Relaxed point defects in Nb2CoAl3 (P63/mmc)

Each is one defect in a periodic cell, named by the atoms that it adds and removes. Nearby atoms may have rearranged, and its site needn't be the most stable one. Unless it was free, the lattice is the bulk crystal's, which may come from another functional.

One Nb vacancy (Al24Co8Nb15, net moment 0.5 μB), relaxed in r2SCAN:
47
Lattice="-5.1171 0 7.8209 -5.1171 0 -7.8209 5.1171 -8.8631 0" pbc="T T T"
Al -1.296 -8.151 -5.874
Al -2.59 -5.913 -5.878
Al -3.843 -3.689 -5.869
Al -5.117 -1.483 -5.861
Nb 0 -5.91 -4.431
Nb -2.558 -1.478 -4.447
Co 0 -8.836 -3.916
Co -2.52 -4.435 -3.932
Nb -2.551 -7.37 -3.369
Nb -5.117 -2.969 -3.347
Al -3.827 -5.166 -1.98
Al -1.265 -5.173 -1.953
Al 1.265 -5.173 -1.953
Al -2.552 -2.954 -1.954
Al -6.399 -0.74 -1.951
Al -3.836 -0.74 -1.951
Al -1.28 -0.747 -1.953
Al 0 -7.377 -1.944
Nb -2.589 -7.368 -0.525
Nb 2.589 -7.368 -0.525
Nb -5.117 -2.984 -0.535
Nb 0 -2.952 -0.541
Co -5.117 -8.856 -0.003
Co -2.559 -4.445 -0.008
Co 2.559 -4.445 -0.008
Co -5.117 -0.002 -0.01
Nb 0 -5.897 0.546
Nb -7.691 -1.48 0.543
Nb -2.543 -1.48 0.543
Al -3.821 -8.151 1.947
Al -1.28 -8.126 1.94
Al 1.28 -8.126 1.94
Al -2.527 -5.913 1.943
Al -6.409 -3.669 1.924
Al -3.825 -3.669 1.924
Al -5.117 -1.481 1.93
Al -1.274 -3.689 1.952
Nb 0 -5.915 3.379
Nb -2.56 -1.478 3.374
Co -2.597 -4.435 3.889
Co -5.117 -0.022 3.895
Nb -5.117 -2.978 4.428
Nb -2.566 -7.37 4.452
Al 0 -7.396 5.842
Al -1.29 -5.166 5.841
Al -2.565 -2.954 5.867
Al -3.837 -0.747 5.868

One Co vacancy (Al24Co7Nb16, net moment 2.2 μB), relaxed in r2SCAN:
47
Lattice="-5.1171 0 7.8209 -5.1171 0 -7.8209 5.1171 -8.8631 0" pbc="T T T"
Al -5.117 -1.484 -5.963
Al -1.288 -8.12 -5.948
Al -2.556 -5.912 -5.865
Al -3.839 -3.687 -5.874
Nb 0 -5.929 -4.47
Nb -2.576 -1.469 -4.452
Co -5.117 -0.014 -3.972
Co -2.58 -4.432 -3.91
Nb -2.576 -7.394 -3.368
Nb -5.117 -2.956 -3.389
Al 0 -7.389 -1.982
Al -1.279 -5.173 -1.969
Al 1.279 -5.173 -1.969
Al -2.556 -2.951 -1.956
Al -6.398 -0.736 -1.968
Al -3.836 -0.736 -1.968
Al -3.839 -5.176 -1.947
Al -1.288 -0.744 -1.873
Nb -2.501 -7.364 -0.542
Nb 2.501 -7.364 -0.542
Nb 0 -3.017 -0.546
Nb -5.117 -2.945 -0.53
Co -2.559 -4.432 0
Co 2.559 -4.432 0
Co -5.117 0 0
Nb 0 -5.918 0.53
Nb -5.117 -5.847 0.546
Nb -7.618 -1.5 0.542
Nb -2.616 -1.5 0.542
Al -3.829 -8.12 1.873
Al -1.278 -3.687 1.947
Al -1.281 -8.127 1.968
Al 1.281 -8.127 1.968
Al -2.561 -5.912 1.956
Al -6.397 -3.69 1.969
Al -3.838 -3.69 1.969
Al -5.117 -1.474 1.982
Nb 0 -5.908 3.389
Nb -2.541 -1.469 3.368
Co -2.537 -4.432 3.91
Co 0 -8.849 3.972
Nb -2.541 -7.394 4.452
Nb -5.117 -2.934 4.47
Al -1.278 -5.176 5.874
Al -2.561 -2.951 5.865
Al -3.829 -0.744 5.948
Al 0 -7.379 5.963

One Al vacancy (Al23Co8Nb16), relaxed in r2SCAN:
47
Lattice="-5.1171 0 7.8209 -5.1171 0 -7.8209 5.1171 -8.8631 0" pbc="T T T"
Al -1.279 -8.123 -5.866
Al -2.559 -5.902 -5.866
Al -3.839 -3.678 -5.866
Al -5.115 -1.47 -5.866
Nb -2.559 -1.441 -4.453
Nb -0.02 -5.904 -4.439
Co 0.022 -8.85 -3.914
Co -2.559 -4.416 -3.907
Nb -2.559 -7.394 -3.367
Nb -5.117 -2.953 -3.375
Al 0 -7.384 -1.955
Al -3.846 -5.17 -1.978
Al -1.271 -5.17 -1.978
Al -2.559 -2.947 -1.957
Al -6.398 -0.738 -1.965
Al 1.271 -5.17 -1.932
Al -3.836 -0.738 -1.945
Al -1.281 -0.738 -1.945
Nb -2.559 -7.358 -0.559
Nb 2.559 -7.394 -0.543
Nb -5.118 -2.953 -0.536
Nb 0.001 -2.953 -0.536
Co -5.095 -8.85 0.003
Co -0.022 -8.85 0.003
Co -2.559 -4.577 0.035
Co -7.676 -4.416 -0.003
Nb -5.138 -5.904 0.529
Nb 0.02 -5.904 0.529
Nb -2.559 -1.504 0.544
Nb -7.676 -1.441 0.543
Al 1.279 -8.123 1.955
Al -3.821 -7.997 1.955
Al -1.296 -7.997 1.955
Al -3.833 -3.773 1.955
Al -1.284 -3.773 1.955
Al -6.396 -3.678 1.955
Al -5.119 -1.47 1.955
Nb 0.02 -5.904 3.382
Nb -2.559 -1.504 3.366
Co -0.022 -8.85 3.907
Co -2.559 -4.577 3.875
Nb -5.118 -2.953 4.446
Nb -2.559 -7.357 4.469
Al 0 -7.384 5.866
Al -1.271 -5.17 5.889
Al -2.559 -2.947 5.868
Al -3.836 -0.738 5.856
